Computed properties of LiAgCuTe2 (C2/m)

LiAgCuTe2 was derived from LiAgCuSe2 (C2/m; itself a randomly generated crystal) by replacing Se by Te.

How was it computed?
Structure relaxed by PBEsol in the program Quantum ESPRESSO. Relaxed separately: the machine-learned potential SevenNet-0.

Computing times, on virtual CPUs of a shared server
Method | k-points | One run
PBEsol (Quantum ESPRESSO) | 8×8×9 | 2.4 min on 8 CPUs
LAK (VASP) | 8×8×9 | not given
SevenNet-0 | n/a | under 1 s on 1 CPU
One run is the wall time to compute the 5-atom cell from scratch, at fixed geometry with those k-points, plus any analysis of its bands, orbitals and charges, which differs between methods.

A machine-learned potential finds that this structure, once disturbed, distorts and gains at least 139 meV per atom. The density of states is a broadened average over interpolated bands, and can be 20% or more from the value at the Fermi level itself.

Where are the atoms?
{"space_group": "C2/m (No. 12)", "abc_angstrom": [8.294, 7.058, 5.332], "angles": [90, 125.38, 90], "sites": [["Li", "2c", 0, 0, 0.5], ["Cu", "2d", 0, 0.5, 0.5], ["Te", "4f", 0.25, 0.25, 0.5], ["Ag", "2b", 0, 0.5, 0]]}

What does the calculation predict?
Method | Formation energy (eV/atom) | Volume per atom (Å³) | Bulk modulus (GPa) | Density of states at E_F (states/eV per atom)
PBEsol | −0.049 | 25.45 | n/a | 0.35
SevenNet-0 | −0.176 | 26.45 | 35 | n/a

It has no band gap in PBEsol.

What is known of its stability?
At 0 K, SevenNet-0 finds it unstable, with imaginary vibration at the zone centre (down to 37i cm⁻¹).